Relaxed structures from a DFT study of one added water molecule (whole or as two hydroxyls) in amorphous In-Ga-Zn oxide (In:Ga:Zn = 1:3:6)

They can include metastable forms and reference structures, such as a clean host or a free molecule. Learned potentials proposed many of the starting structures, and made any amorphous part.

A periodic cell (Ga21H2In7O85Zn42), relaxed in r2SCAN:
157
Lattice="12.5908 0 0 0 12.5908 0 0 0 12.5908" pbc="T T T"
O 7.625 7.414 0.236
O 2.634 7.626 0.226
Zn 1.486 0.451 0.301
Ga 1.326 6.391 0.299
O 2.174 4.656 0.496
O 11.126 4.239 0.592
O 10.783 9.181 0.716
Zn 0.287 3.462 0.752
Ga 9.489 0.754 1.144
Zn 10.88 7.202 1.092
Ga 11.756 10.716 1.137
O 7.695 0.305 1.221
Zn 8.968 10.121 1.273
Zn 4.661 10.99 1.406
O 10.235 11.707 1.373
O 8.309 4.121 1.473
O 3.885 2.203 1.586
Ga 6.53 3.356 1.567
O 5.309 9.098 1.586
O 0.125 6.573 1.666
O 5.777 5.041 1.821
In 7.62 6.164 1.825
O 2.841 10.368 1.812
Zn 3.047 3.809 2.044
In 3.333 8.402 2.029
O 1.729 0.363 2.326
Zn 10.079 3.775 2.36
O 9.553 6.723 2.391
O 9.847 1.818 2.609
O 1.05 3.458 2.604
O 0.045 10.448 2.743
Zn 6.734 0.515 2.886
O 5.012 12.161 2.903
Zn 3.633 1.013 3.011
O 8.12 10.041 3.021
Ga 1.735 11.174 3.021
O 6.531 2.422 3.122
Zn 0.177 5.235 3.108
Zn 0.659 1.692 3.229
O 3.375 6.768 3.234
Zn 6.469 8.992 3.222
Zn 4.957 5.703 3.46
O 6.736 7.018 3.605
O 11.056 4.659 3.735
O 3.743 4.049 3.854
Zn 12.309 8.955 3.91
Ga 10.148 6.234 4.04
Ga 10.158 1.173 4.282
O 1.581 8.558 4.341
O 11.959 1.275 4.457
Ga 8.417 10.994 4.549
O 7.448 12.577 4.638
In 5.384 2.948 4.741
O 11.067 7.691 4.687
O 5.339 9.559 4.671
O 2.478 11.244 4.701
Zn 2.138 3.863 4.812
Ga 2.33 6.967 4.765
O 4.136 1.215 4.928
O 1.087 5.558 4.885
In 4.623 11.499 4.867
O 10.053 11.939 4.885
O 8.889 5.472 5.165
Ga 7.22 6.199 5.209
O 5.803 4.998 5.274
O 9.314 2.134 5.629
O 12.242 10.061 5.769
Zn 1.718 9.86 5.854
O 1.554 2.589 6
O 7.986 9.962 5.997
Ga 7.867 1.06 6.142
Zn 12.269 2.199 6.117
Ga 11.36 11.636 6.184
O 3.292 6.73 6.289
Zn 6.167 8.969 6.29
O 6.44 2.196 6.389
Zn 9.621 4.03 6.369
In 11.144 8.447 6.638
Zn 0.15 5.544 6.696
O 7.035 7.206 6.707
O 11.534 3.875 6.846
Zn 4.627 5.311 6.786
O 5.051 11.799 6.869
O 12.235 0.395 7.029
In 4.151 1.214 7.106
O 3.952 3.453 7.378
O 12.549 7.298 7.498
O 8.13 0 7.641
O 2.269 9.286 7.619
Ga 8.747 10.134 7.64
Zn 2.063 3.308 7.705
O 10.479 10.867 7.704
O 9.465 8.357 7.792
O 4.908 8.923 7.782
Ga 3.522 7.683 7.893
O 2.653 12.526 7.896
O 9.169 5.296 7.999
Zn 3.648 10.743 8.002
Ga 8.29 6.927 8.054
Ga 0.959 0.336 8.325
Zn 6.61 2.745 8.281
O 1.043 4.851 8.363
O 4.51 6.137 8.537
O 8.543 2.649 8.66
Zn 12.107 3.526 8.692
In 6.339 12.153 8.695
Zn 0.874 8.393 8.813
O 5.326 1.373 8.86
O 0.967 2.099 8.98
O 7.483 10.196 8.957
Zn 4.332 4.175 9.3
Zn 8.878 0.927 9.369
O 6.216 4.229 9.379
Ga 9.161 4.154 9.446
Ga 11.097 11.479 9.402
O 2.443 7.346 9.545
Zn 5.817 9.258 9.469
O 0.362 11.585 9.493
O 4.852 11.026 9.582
O 10.719 0.633 9.717
O 7.538 7.204 9.693
Ga 1.8 5.614 9.865
Zn 5.735 6.5 10.042
O 10.919 3.78 10.153
O 2.778 4.105 10.432
O 0.144 8.978 10.487
O 10.245 10.315 10.509
O 7.615 12.487 10.57
Zn 1.937 2.331 10.703
Zn 8.398 10.562 10.651
O 5.176 8.288 10.975
Ga 0.926 10.551 10.983
Zn 3.837 11.828 10.957
Zn 11.357 1.748 11.137
O 8.457 4.647 11.096
Zn 3.239 8.432 11.134
O 2.687 10.281 11.105
Zn 6.535 3.904 11.225
O 0.606 5.902 11.254
Zn 8.5 6.688 11.294
Zn 11 8.7 11.27
Zn 11.37 5.242 11.427
O 2.932 0.881 11.57
O 5.303 5.391 11.591
O 10.415 6.907 11.71
O 0.461 2.024 12.074
O 9.773 1.734 12.243
H 2.628 4.479 12.224
Ga 6.982 12.186 12.286
Zn 9.335 3.574 12.443
O 7.579 10.348 12.413
Zn 4.563 1.525 12.545
O 6.23 2.552 12.523
H 5.257 5.701 12.505
Zn 6.286 8.729 12.503
O 0.322 11.464 12.492
O 5.157 12.143 12.497

A periodic cell (Ga21H2In7O85Zn42), relaxed in HSE06:
157
Lattice="12.5908 0 0 0 12.5908 0 0 0 12.5908" pbc="T T T"
O 7.608 7.381 0.226
O 2.639 7.616 0.221
Zn 1.496 0.448 0.304
Ga 1.328 6.388 0.297
O 2.172 4.657 0.489
O 11.126 4.237 0.587
Zn 0.287 3.463 0.744
O 10.793 9.189 0.718
Zn 10.877 7.207 1.088
Ga 11.767 10.717 1.137
O 7.698 0.292 1.222
Ga 9.486 0.754 1.155
Zn 8.98 10.145 1.286
Zn 4.671 10.989 1.43
O 10.255 11.718 1.368
O 8.309 4.127 1.483
O 3.823 2.164 1.576
Ga 6.538 3.371 1.57
O 5.329 9.098 1.583
O 0.126 6.568 1.654
O 5.785 5.05 1.821
In 7.62 6.165 1.826
O 2.859 10.341 1.839
Zn 3.035 3.787 2.035
In 3.374 8.387 1.992
O 1.722 0.336 2.338
Zn 10.082 3.765 2.363
O 9.543 6.73 2.383
O 9.829 1.811 2.622
O 1.038 3.45 2.601
O 0.049 10.441 2.741
Zn 6.738 0.52 2.894
O 5.018 12.155 2.93
Zn 3.633 0.997 3.025
O 8.137 10.049 3.037
Ga 1.738 11.15 3.025
O 6.49 2.423 3.108
Zn 0.173 5.234 3.107
Zn 0.656 1.673 3.22
O 3.39 6.806 3.247
Zn 6.488 8.991 3.229
Zn 4.953 5.705 3.456
O 6.752 7.014 3.603
O 11.046 4.68 3.724
O 3.744 4.049 3.84
Zn 12.297 8.961 3.921
Ga 10.129 6.242 4.03
Ga 10.151 1.168 4.292
O 11.945 1.303 4.447
O 1.547 8.551 4.381
O 7.491 0.009 4.63
Ga 8.427 11.002 4.563
In 5.377 2.955 4.738
O 11.038 7.697 4.681
O 5.361 9.568 4.673
O 2.479 11.227 4.704
Zn 2.136 3.872 4.8
Ga 2.331 6.978 4.766
O 4.136 1.23 4.938
O 1.096 5.566 4.877
In 4.605 11.477 4.872
O 10.067 11.937 4.892
O 8.883 5.472 5.157
Ga 7.215 6.192 5.205
O 5.791 5.003 5.268
O 9.319 2.136 5.633
O 12.213 10.051 5.798
Zn 1.692 9.856 5.868
O 1.552 2.605 5.992
O 7.995 9.979 6.01
Ga 7.863 1.081 6.139
Zn 12.276 2.195 6.111
Ga 11.344 11.629 6.209
O 3.284 6.733 6.291
Zn 6.176 8.971 6.293
O 6.448 2.227 6.369
Zn 9.63 4.035 6.363
In 11.141 8.415 6.624
Zn 0.162 5.536 6.697
O 7.055 7.207 6.694
O 11.539 3.874 6.848
Zn 4.607 5.305 6.783
O 5.043 11.8 6.854
O 12.241 0.385 7.024
In 4.151 1.208 7.095
O 3.942 3.447 7.382
O 12.537 7.291 7.498
O 8.106 0.032 7.64
O 2.277 9.287 7.626
Ga 8.757 10.111 7.65
Zn 2.054 3.298 7.704
O 10.457 10.893 7.726
O 9.476 8.348 7.779
O 4.909 8.918 7.779
Ga 3.527 7.682 7.89
O 2.648 12.539 7.88
O 9.169 5.294 8.001
Ga 8.293 6.92 8.048
Zn 3.645 10.753 8.002
Ga 0.958 0.338 8.321
Zn 6.606 2.745 8.275
O 1.046 4.848 8.368
O 4.513 6.141 8.533
O 8.533 2.656 8.673
Zn 12.107 3.532 8.694
In 6.339 12.155 8.681
O 5.327 1.363 8.827
Zn 0.88 8.381 8.808
O 0.963 2.094 8.981
O 7.491 10.203 8.955
Zn 4.324 4.182 9.291
Zn 8.876 0.927 9.354
O 6.204 4.218 9.383
Ga 9.159 4.155 9.446
Ga 11.099 11.485 9.414
O 2.446 7.333 9.539
Zn 5.812 9.275 9.458
O 0.361 11.598 9.5
O 4.857 11.041 9.569
O 10.71 0.631 9.731
O 7.548 7.193 9.684
Ga 1.8 5.608 9.866
Zn 5.74 6.502 10.039
O 10.915 3.793 10.149
O 2.772 4.103 10.435
O 0.147 8.989 10.475
O 10.247 10.318 10.509
Zn 8.403 10.583 10.648
O 7.604 12.487 10.572
Zn 1.936 2.321 10.705
O 5.184 8.3 10.966
Ga 0.932 10.553 10.977
Zn 3.848 11.814 10.97
O 8.458 4.641 11.094
Zn 3.244 8.424 11.123
O 2.689 10.275 11.097
Zn 11.349 1.744 11.152
Zn 6.53 3.914 11.227
O 0.612 5.904 11.254
Zn 8.506 6.68 11.289
Zn 11.012 8.71 11.273
Zn 11.371 5.252 11.424
O 2.938 0.873 11.565
O 5.295 5.397 11.59
O 10.418 6.916 11.705
O 0.463 2.015 12.08
H 2.615 4.477 12.217
O 9.775 1.739 12.266
Ga 6.985 12.177 12.288
Zn 9.334 3.58 12.449
O 7.593 10.349 12.414
O 6.217 2.569 12.537
H 5.271 5.702 12.501
Zn 6.304 8.726 12.496
O 0.338 11.449 12.495
O 5.166 12.133 12.509
Zn 4.566 1.516 12.558

A periodic cell (Ga21H2In7O85Zn42), relaxed in r2SCAN:
157
Lattice="12.5908 0 0 0 12.5908 0 0 0 12.5908" pbc="T T T"
O 7.551 7.255 0.127
H 5.19 5.303 0.194
O 2.655 7.588 0.214
Zn 1.476 0.394 0.284
Ga 1.347 6.351 0.405
O 11.166 4.247 0.624
O 10.745 9.143 0.667
Zn 0.372 3.481 0.783
O 1.941 4.672 0.762
Zn 10.826 7.174 1.038
Ga 11.766 10.65 1.094
O 7.703 0.254 1.204
Ga 9.5 0.71 1.151
Zn 8.972 10.117 1.273
Zn 4.687 10.938 1.391
O 10.269 11.672 1.372
O 8.312 4.056 1.468
O 5.374 9.049 1.533
O 3.846 2.146 1.596
Ga 6.553 3.279 1.556
O 5.755 4.973 1.719
In 7.614 6.101 1.776
O 0.108 6.774 1.823
O 2.893 10.284 1.795
Zn 2.994 3.766 2.027
In 3.422 8.332 1.995
O 1.702 0.227 2.305
O 9.527 6.669 2.337
Zn 10.093 3.684 2.352
O 9.851 1.749 2.635
O 0.091 10.215 2.634
O 1.012 3.294 2.797
Zn 6.734 0.459 2.878
O 5.017 12.11 2.888
Zn 3.59 0.926 2.999
O 8.128 10.03 3.022
Ga 1.725 11.023 2.99
O 6.526 2.371 3.112
Zn 0.189 5.142 3.086
Zn 0.611 1.496 3.237
O 3.417 6.706 3.201
Zn 6.501 8.95 3.196
Zn 12.53 8.368 3.294
Zn 4.958 5.601 3.409
O 6.745 6.96 3.541
O 11.053 4.591 3.709
O 3.74 3.982 3.845
Ga 10.154 6.171 3.973
Ga 10.146 1.112 4.315
O 1.595 8.461 4.297
O 11.947 1.137 4.525
O 11.173 7.598 4.496
O 5.357 9.501 4.639
Ga 8.412 10.969 4.568
O 7.452 12.565 4.637
In 5.349 2.885 4.724
Zn 2.057 3.704 4.699
Ga 2.357 6.878 4.723
O 2.479 11.158 4.661
In 4.607 11.428 4.848
O 4.124 1.138 4.911
O 1.111 5.48 4.862
O 10.031 11.9 4.935
O 8.917 5.465 5.146
O 5.825 4.955 5.202
Ga 7.231 6.163 5.155
O 9.313 2.126 5.632
Zn 1.65 9.786 5.797
O 12.289 10.115 5.88
O 1.586 2.501 6.028
O 7.962 9.939 6.008
Ga 7.847 1.067 6.132
Zn 12.295 2.143 6.131
O 3.308 6.702 6.25
Ga 11.364 11.644 6.237
Zn 9.68 4.01 6.317
Zn 6.178 8.93 6.274
O 6.433 2.217 6.38
In 11.253 8.402 6.403
Zn 4.614 5.291 6.673
Zn 0.197 5.487 6.688
O 7.069 7.158 6.664
O 11.579 3.83 6.851
O 5.033 11.756 6.853
O 12.206 0.409 7.123
In 4.109 1.161 7.079
O 3.952 3.422 7.283
O 12.578 7.257 7.405
O 8.087 0.053 7.649
O 9.581 8.283 7.632
O 2.283 9.229 7.574
Ga 8.799 10.019 7.625
Zn 2.054 3.302 7.687
O 10.417 10.927 7.739
O 4.922 8.87 7.759
Ga 8.393 6.876 7.947
Ga 3.514 7.651 7.856
O 2.648 12.479 7.914
O 9.21 5.215 7.958
Zn 3.637 10.69 7.979
Zn 6.586 2.744 8.283
Ga 0.971 0.333 8.372
O 1.064 4.83 8.414
O 4.511 6.082 8.455
Zn 12.141 3.486 8.711
In 6.33 12.13 8.668
O 5.299 1.371 8.832
O 8.463 2.63 8.774
Zn 0.869 8.333 8.753
O 7.513 10.13 8.925
O 1.019 2.096 9.037
Zn 4.291 4.107 9.122
Zn 8.886 0.884 9.357
Ga 9.203 4.125 9.444
O 6.165 4.275 9.431
Zn 5.828 9.219 9.44
Ga 11.101 11.462 9.413
O 2.461 7.303 9.521
O 0.366 11.569 9.514
O 7.63 7.122 9.596
O 4.87 10.98 9.564
O 10.713 0.611 9.769
Zn 5.831 6.404 9.836
Ga 1.82 5.589 9.934
O 10.937 3.768 10.159
O 2.894 4.122 10.441
O 0.152 8.933 10.427
O 10.252 10.28 10.508
Zn 8.404 10.525 10.622
O 7.602 12.436 10.556
Zn 1.983 2.385 10.782
O 5.221 8.113 10.881
Zn 3.833 11.785 10.932
Ga 0.954 10.487 10.95
O 8.441 4.59 11.094
Zn 3.27 8.351 11.102
O 2.719 10.209 11.072
Zn 11.397 1.683 11.185
Zn 6.594 3.746 11.17
Zn 8.544 6.639 11.224
Zn 11.021 8.661 11.226
O 0.629 5.931 11.308
Zn 11.437 5.207 11.433
O 2.928 0.833 11.558
H 4.178 4.845 11.622
O 10.432 6.861 11.67
O 5.061 5.248 11.791
O 0.482 2.001 12.112
O 9.805 1.726 12.282
Ga 6.985 12.123 12.272
Zn 9.399 3.577 12.441
Zn 6.295 8.653 12.432
O 7.584 10.282 12.392
O 6.198 2.506 12.508
O 0.33 11.401 12.452
O 5.162 12.093 12.479
Zn 4.532 1.452 12.571

A periodic cell (Ga21H2In7O85Zn42), relaxed in HSE06:
157
Lattice="12.5908 0 0 0 12.5908 0 0 0 12.5908" pbc="T T T"
O 7.54 7.226 0.122
H 5.178 5.283 0.205
O 2.659 7.577 0.206
Zn 1.485 0.392 0.286
Ga 1.34 6.355 0.405
O 11.163 4.244 0.616
O 10.754 9.154 0.667
Zn 0.368 3.478 0.779
O 1.92 4.687 0.796
Zn 10.814 7.184 1.033
Ga 11.775 10.653 1.094
O 7.708 0.238 1.205
Ga 9.497 0.709 1.162
Zn 8.983 10.135 1.282
Zn 4.701 10.934 1.415
O 10.286 11.682 1.368
O 8.309 4.06 1.474
O 5.392 9.045 1.529
O 3.812 2.121 1.594
Ga 6.558 3.288 1.559
O 5.759 4.976 1.723
In 7.61 6.098 1.776
O 0.102 6.785 1.814
O 2.912 10.258 1.817
Zn 2.982 3.743 2.029
In 3.457 8.316 1.954
O 1.702 0.206 2.314
O 9.513 6.673 2.328
Zn 10.093 3.676 2.354
O 9.838 1.743 2.647
O 0.099 10.213 2.627
O 1.002 3.28 2.801
Zn 6.739 0.462 2.886
O 5.024 12.103 2.914
Zn 3.595 0.913 3.009
O 8.143 10.034 3.035
Ga 1.733 11.005 2.989
O 6.497 2.371 3.103
Zn 0.189 5.143 3.082
Zn 0.609 1.477 3.237
O 3.433 6.747 3.214
Zn 6.517 8.946 3.203
Zn 12.525 8.366 3.289
Zn 4.952 5.604 3.408
O 6.758 6.953 3.539
O 11.047 4.614 3.693
O 3.742 3.983 3.842
Ga 10.139 6.18 3.96
Ga 10.139 1.103 4.322
O 1.556 8.452 4.333
O 11.934 1.151 4.518
O 11.145 7.609 4.487
O 5.38 9.511 4.642
Ga 8.423 10.973 4.577
O 7.496 12.582 4.629
In 5.346 2.89 4.719
Zn 2.05 3.711 4.688
Ga 2.356 6.889 4.721
O 2.483 11.142 4.659
O 4.128 1.151 4.922
O 1.117 5.488 4.852
In 4.593 11.409 4.853
O 10.046 11.892 4.939
O 8.913 5.462 5.133
O 5.816 4.959 5.199
Ga 7.228 6.153 5.152
O 9.319 2.123 5.636
Zn 1.628 9.786 5.806
O 12.269 10.109 5.921
O 1.581 2.514 6.021
O 7.972 9.955 6.019
Ga 7.845 1.083 6.13
Zn 12.298 2.138 6.126
O 3.296 6.703 6.249
Zn 9.687 4.013 6.309
Zn 6.191 8.932 6.277
Ga 11.349 11.639 6.259
O 6.444 2.245 6.36
In 11.255 8.382 6.388
Zn 4.586 5.279 6.665
Zn 0.205 5.482 6.688
O 7.093 7.159 6.65
O 11.582 3.83 6.849
O 5.026 11.757 6.84
O 12.208 0.403 7.121
In 4.111 1.156 7.071
O 3.943 3.415 7.297
O 12.561 7.25 7.405
O 8.066 0.077 7.649
O 9.591 8.283 7.615
O 2.292 9.23 7.577
Ga 8.806 10.01 7.632
Zn 2.045 3.289 7.689
Ga 3.518 7.652 7.848
O 4.925 8.865 7.754
O 10.396 10.951 7.758
Ga 8.407 6.875 7.937
O 2.643 12.494 7.897
O 9.208 5.213 7.956
Zn 3.633 10.701 7.977
Zn 6.58 2.749 8.275
Ga 0.969 0.335 8.368
O 1.066 4.826 8.416
O 4.514 6.087 8.444
Zn 12.138 3.494 8.71
Zn 0.874 8.323 8.745
In 6.328 12.134 8.658
O 5.302 1.363 8.8
O 8.449 2.636 8.792
O 7.518 10.134 8.924
O 1.013 2.092 9.037
Zn 4.285 4.124 9.124
Zn 8.881 0.888 9.353
Ga 9.199 4.128 9.442
O 6.155 4.272 9.436
Zn 5.82 9.239 9.429
Ga 11.102 11.47 9.422
O 2.462 7.291 9.512
O 0.365 11.581 9.52
O 7.648 7.113 9.583
O 4.871 10.997 9.553
O 10.704 0.61 9.782
Zn 5.845 6.413 9.807
Ga 1.818 5.584 9.934
O 10.931 3.785 10.152
O 2.887 4.123 10.443
O 0.156 8.944 10.415
O 10.253 10.284 10.504
Zn 8.409 10.54 10.618
O 7.592 12.434 10.559
Zn 1.983 2.372 10.778
O 5.231 8.12 10.87
Ga 0.959 10.488 10.944
Zn 3.844 11.772 10.949
O 8.443 4.587 11.092
Zn 3.273 8.342 11.089
O 2.719 10.203 11.065
Zn 11.39 1.675 11.202
Zn 6.592 3.762 11.178
Zn 8.547 6.632 11.222
Zn 11.032 8.672 11.225
O 0.635 5.927 11.312
Zn 11.435 5.218 11.429
O 2.938 0.829 11.558
H 4.17 4.841 11.63
O 10.434 6.872 11.665
O 5.048 5.238 11.808
O 0.485 1.994 12.118
O 9.807 1.728 12.303
Ga 6.989 12.113 12.274
Zn 9.397 3.579 12.444
Zn 6.313 8.644 12.426
O 7.596 10.282 12.391
O 6.194 2.518 12.518
O 0.344 11.39 12.453
O 5.17 12.083 12.492
Zn 4.54 1.446 12.582
